Relaxed surfaces of C21Sc17Ti4Ta4 (P-1)

Miller indices refer to the conventional cell with roughly a = 5.7 Å, b = 5.7 Å, c = 19.8 Å, alpha = 80.2°, beta = 84.3°, gamma = 100.5°. A slab's termination, or an adsorbate's site, needn't be the most stable one. Unless it was free, the lattice is the bulk crystal's, which may come from another functional.

A (01-1) slab (63 C, 51 Sc, 12 Ta and 12 Ti atoms, net moment 17 μB), relaxed in r2SCAN with the first 55 atoms held:
138
Lattice="5.6528 0 0 -0.8769 21.5175 0 0 0 29.6013" pbc="T T F"
Sc 3.754 2.157 11.89
C 1.693 12.275 11.864
C 4.721 13.769 12.048
Sc 0.719 3.913 12.1
Ta 3.728 5.622 12.137
Sc 0.824 7.12 12.548
C 4.521 17.129 12.457
C 1.902 18.628 12.638
C 2.579 0.471 13.047
Ta 3.572 8.617 12.958
Sc 0.928 10.327 12.996
C -0.046 1.965 13.232
Sc 3.545 12.083 13.206
Ta 0.718 13.43 13.511
C 5.43 5.258 13.603
Sc 3.759 15.22 13.58
C 2.75 6.957 13.802
Sc 0.743 16.946 13.777
C -0.256 8.644 14.08
Ti 3.546 18.266 14.065
Sc 0.97 20.057 14.136
Sc 4.44 0.303 14.346
C 2.797 10.114 14.277
C -0.138 11.83 14.469
Ti 1.593 1.608 14.639
Sc 4.69 3.438 14.739
C 2.567 13.482 14.668
C -0.03 14.979 14.846
Sc 1.683 5.2 14.98
Sc 4.574 6.614 15.123
C 2.69 16.666 15.051
C -0.243 18.353 15.257
Sc 1.567 8.376 15.364
C 2.813 19.849 15.435
Ti 4.664 10.206 15.463
C -0.135 21.501 15.633
C 3.46 1.7 15.826
Sc 1.817 11.511 15.757
C 0.86 3.17 16.022
Sc 4.41 13.274 15.966
Ti 1.834 15.065 16.038
C 3.507 4.857 16.301
Sc 4.637 16.385 16.326
C 0.827 6.556 16.499
Sc 1.621 18.111 16.523
Ta 4.662 19.901 16.592
C 0.65 9.849 16.871
Sc 1.835 21.249 16.897
Sc 5.329 1.487 17.107
Ta 2.685 3.196 17.144
C 3.678 11.343 17.055
C 3.478 14.703 17.464
Sc 5.433 4.694 17.555
C 0.859 16.202 17.645
Ta 2.529 6.191 17.966
C -0.375 19.621 7.449
C 3.996 19.654 7.436
Sc 1.768 9.313 7.664
C 2.025 2.915 7.991
C 3.311 2.931 8.007
Sc 1.818 12.725 8.027
Ta 4.591 11.14 8.096
Sc 4.635 14.402 8.225
Sc 4.646 17.656 8.613
Sc 1.821 19.269 8.629
C 0.973 7.7 8.737
Ta 1.822 15.94 8.69
C 3.657 9.534 8.759
C 0.761 10.995 8.956
Sc 2.745 1.001 9.206
Sc 5.499 2.666 9.214
C 3.764 12.576 9.211
Ti 4.667 20.71 9.311
C 0.892 14.243 9.43
C 3.619 15.868 9.608
Sc 0.089 5.968 9.699
C 0.961 17.42 9.749
Ti 2.702 4.066 9.841
Sc 2.737 7.639 9.982
Sc -0.068 9.016 10.095
C 3.738 19.085 10.136
C 0.826 20.745 10.153
C 4.699 0.793 10.278
Sc 2.586 10.785 10.379
Ti 0.052 12.647 10.582
C 1.791 2.413 10.704
C 4.526 4.124 10.705
Sc 2.839 13.935 10.777
C 1.91 5.577 10.952
Sc -0.2 15.691 10.977
C 4.577 7.26 11.247
Ti 2.891 17.511 11.157
Sc 0.032 18.805 11.353
C 1.881 8.99 11.511
Sc 2.653 20.536 11.515
Ta 0.939 0.838 11.704
Sc -0.117 7.915 18
C 0.682 19.557 18.069
Sc 2.508 9.66 18.181
C 3.705 21.02 18.248
Ta -0.332 10.986 18.397
C 4.353 2.819 18.607
Sc 2.722 12.797 18.559
Sc -0.286 14.524 18.749
C 1.694 4.559 18.833
Ti 2.492 15.842 18.927
C 4.341 6.271 19.129
Sc -0.069 17.648 19.123
Sc 2.54 19.401 19.342
C 1.741 7.743 19.386
C 4.471 9.42 19.39
Ti -0.327 20.69 19.526
Sc 3.672 1.033 19.768
C 1.554 11.058 19.775
C 4.578 12.599 19.912
Sc 0.606 2.795 20.033
C 1.66 14.241 20.083
Sc 3.462 4.114 20.237
Sc 0.549 5.944 20.343
Ti 3.552 7.771 20.253
C 4.438 15.919 20.316
C 1.756 17.453 20.511
C 4.491 19.072 20.705
Ti 0.729 12.575 20.813
Sc 0.762 9.202 20.887
Sc 3.502 10.86 20.913
C 1.661 20.743 20.944
C 5.558 0.68 20.967
C 2.433 2.233 21.182
C 5.37 4.353 21.263
Sc 3.563 14.09 21.268
Ta 3.563 17.366 21.415
Sc 0.722 15.706 21.482
Sc 0.76 18.933 21.886
Ta 1.597 0.698 21.978
Sc 3.589 20.627 22.046
C 2.966 8.923 22.075
C 4.253 8.912 22.084

A (012) slab (42 C, 34 Sc, 8 Ta and 8 Ti atoms, net moment 4.6 μB), relaxed in r2SCAN with the first 38 atoms held:
92
Lattice="5.6528 0 0 1.647 20.6981 0 0 0 26.3234" pbc="T T F"
Ti 5.16 12.004 10.793
Ta 6.251 14.915 11.363
Sc 2.354 10.894 11.538
C 1.374 12.929 11.542
C 5.274 17.042 11.54
C 1.526 0.561 11.553
C 5.457 4.585 11.642
Sc 4.471 6.627 11.639
Sc 4.091 19.151 11.585
Ta 0.552 2.551 11.847
Ti 1.668 5.51 12.399
Sc 3.379 1.402 12.615
C 2.4 3.426 12.605
Sc 3.243 13.712 12.579
C 2.301 15.729 12.636
C 0.693 7.459 12.68
Sc 5.413 9.529 12.674
C 4.309 11.608 12.655
Sc 1.445 17.764 12.698
Sc 4.244 4.225 13.65
C 3.312 6.296 13.643
Sc 4.207 16.688 13.626
Sc 0.761 0.042 13.745
C 5.349 2.146 13.668
C 1.604 10.328 13.718
Sc 6.278 12.352 13.708
C 3.351 18.723 13.687
Ti 2.337 8.245 13.924
Ta 3.453 11.203 14.476
Sc 5.186 7.128 14.684
C 4.201 9.169 14.681
Sc 1.561 15.301 14.738
C 2.631 0.825 14.781
Sc 1.651 2.86 14.786
C 2.478 13.193 14.771
C 6.031 17.41 14.784
Ta 5.053 19.537 14.96
Ti 4.497 1.75 15.531
Sc 0.883 7.516 7.524
C 2.012 5.226 7.639
C 5.671 9.419 7.572
C 2.676 4.37 8.324
Sc 1.72 10.329 8.488
Sc 5.322 14.852 8.485
Sc 3.585 18.636 8.549
C 2.664 8.285 8.627
C 4.579 16.803 8.553
Ti 3.433 6.5 8.857
Ta 4.572 9.33 9.185
C 5.308 7.053 9.409
Sc 0.71 5.103 9.615
C 3.509 11.24 9.563
Sc 2.564 13.299 9.619
C 1.405 15.369 9.586
C 5.292 19.582 9.591
Sc 2.785 0.878 9.66
Ta 6.112 17.572 9.769
C 2.323 18.423 10.384
C 6.146 10.066 10.51
C 4.42 14.078 10.475
Sc 3.348 16.23 10.478
Ti 7.124 20.467 10.491
C 4.528 1.699 10.625
Sc 3.566 3.804 10.608
C 2.536 5.95 10.626
Sc 1.455 7.984 10.572
Sc 6.078 9.973 15.629
C 5.129 12.051 15.688
C 3.521 3.686 15.813
Sc 2.572 5.768 15.769
C 1.483 7.885 15.823
Ti 4.183 13.996 15.832
Sc 2.301 18.223 15.846
C 6.884 20.374 15.85
C 3.326 16.026 15.94
Ta 5.189 16.89 16.556
Sc 1.45 0.443 16.711
C 0.512 2.504 16.746
Sc 3.342 8.656 16.715
Sc 1.223 12.881 16.651
C 6.008 14.872 16.73
C 4.247 19.069 16.729
C 4.383 6.683 16.936
Ta 5.132 4.364 17.115
Ti 0.581 7.195 17.509
C 1.383 5.438 17.723
Sc 2.335 3.35 17.82
Sc 2.06 15.819 17.775
C 6.721 17.652 17.771
Sc 5.971 19.613 17.838
C 4.053 4.228 18.746
Sc 3.225 6.083 18.82

A (100) slab (42 C, 34 Sc, 8 Ta and 8 Ti atoms, net moment 6.2 μB), relaxed in r2SCAN with the first 36 atoms held:
92
Lattice="5.6608 0 0 -2.2617 19.537 0 0 0 25.6157" pbc="T T F"
Ta 1.97 16.978 10.74
C -0.004 5.708 10.779
Sc 1.135 13.939 10.773
C 4.62 2.726 11.093
Sc 0.137 10.874 11.102
C 1.315 19.021 11.111
Sc -0.86 7.808 11.43
C 0.279 16.039 11.424
Ta 3.965 4.769 11.463
Sc 2.689 1.489 11.686
C -0.764 13.018 11.752
C 2.824 6.614 12.001
C 3.874 9.762 11.961
Ti -1.453 15.091 12.097
Sc -0.63 18.1 12.111
Sc 2.953 11.721 12.403
Sc 1.953 8.682 12.501
C 0.748 0.589 12.63
C 3.105 16.899 12.659
Sc 0.911 5.723 12.957
Ti 5.294 2.402 13.177
Sc 2.195 18.963 13.198
C 0.961 10.757 13.25
C 4.625 4.488 13.523
C 0.02 7.719 13.527
Sc 1.142 16.005 13.614
Ta -0.119 12.772 13.78
C 3.578 1.473 13.855
Ta -0.648 9.712 13.93
Sc 3.752 6.479 14.097
C -0.787 14.765 14.183
C 0.268 17.996 14.187
Ti 1.862 0.545 14.533
Sc 2.699 3.521 14.512
C 3.932 11.727 14.46
Sc -1.678 16.76 14.753
Sc 1.677 5.081 7.524
C 1.804 10.196 7.836
Sc 3.032 18.329 7.816
Ti 0.59 1.808 7.873
C 0.014 3.727 8.037
C 0.854 6.921 8.146
Sc 2.036 15.298 8.136
C 4.605 0.739 8.383
Ta 1.001 11.967 8.433
Ta 0.427 9 8.547
C 0.315 14.048 8.64
C 1.279 17.337 8.648
Sc 4.732 5.825 8.688
Sc 3.717 2.804 9.003
C -0.636 10.954 9.017
Ti 0.642 19.28 9.203
Sc -0.634 16.085 9.26
C 2.81 4.885 9.414
C 1.753 1.612 9.499
Sc 3.037 10.007 9.687
Sc 4.021 13.053 9.652
Ti 1.733 6.675 10.094
C 3.097 15.168 10.087
Sc 0.899 3.683 10.167
C 2.051 11.981 10.214
C 1.117 8.748 10.431
Sc 5.52 0.691 10.539
C 1.785 5.567 15.05
Sc 2.935 13.778 15.111
C 0.69 2.308 15.181
Sc 1.946 10.739 15.304
Sc -0.199 4.379 15.622
Ti 0.674 7.376 15.618
C 2.109 15.906 15.776
C 1.018 12.703 15.891
Sc 4.378 1.425 16.059
C 0.035 9.456 16.073
Ta 0.983 17.779 16.106
C 4.562 6.433 16.209
Sc 0.114 14.688 16.308
C 2.457 0.197 16.614
Sc -0.902 11.564 16.551
C 3.409 3.458 16.669
Ta 2.845 5.57 16.798
Sc 3.778 8.515 16.794
C -0.687 16.776 16.962
Sc 1.609 2.121 17.14
C 3.815 13.827 17.234
C 1.933 7.366 17.362
Ti 3.248 15.707 17.423
C 2.474 18.93 17.424
C 2.833 10.519 17.463
Sc 2.155 12.548 17.795
C 5.412 0.398 17.882
Sc 1.152 9.241 17.967
Sc -0.836 18.61 18.097

A (001) slab (21 C, 17 Sc, 4 Ta and 4 Ti atoms, net moment 2.7 μB), relaxed in r2SCAN with the first 24 atoms held:
46
Lattice="5.6528 0 0 -1.043 5.5638 0 0 0 33.5539" pbc="T T F"
Sc 4.683 0.556 12.046
C 1.796 4.861 12.424
Ta -0.052 3.843 12.976
C 3.951 2.378 13.309
Sc 2.09 1.137 13.724
C -0.908 5.403 13.998
Sc 2.775 4.156 14.322
C 0.922 2.864 14.734
Ti 4.936 1.442 15.026
C 3.07 0.414 15.626
Sc 0.157 4.732 15.993
Sc 1.84 2.15 16.717
C 0.017 0.878 17.035
Ta 2.802 5.444 17.548
C 1.1 3.966 17.86
Sc 4.847 2.701 18.407
C 3.023 1.363 18.674
Sc 1.096 0.163 19.075
C 3.78 4.528 19.475
Sc 1.956 3.189 19.742
C 0.05 1.925 20.29
Ta 4 0.447 20.602
C 1.132 5.012 21.114
Sc -0.69 3.74 21.433
Sc 0.672 4.482 7.528
C 4.5 3.301 7.937
Ti 2.84 2.175 8.548
C 1.281 0.699 8.62
Sc 3.837 5.092 9.042
C 1.871 3.799 9.338
Sc -0.019 2.491 9.625
C 3.753 1.306 10.138
Ti 1.032 5.374 10.41
C -0.808 4.404 11.001
Sc 3 3.145 11.356
Sc 1 1.15 22.119
C 3.732 5.441 22.555
Ti 1.903 4.499 23.068
C 0.234 2.984 23.402
Sc 4.002 1.787 23.857
C 2.098 0.514 24.181
Sc 4.729 4.768 24.467
Ta 1.14 2.133 24.989
C 2.719 3.597 24.982
C 5.132 1.009 25.631
Sc 2.255 5.39 26.018
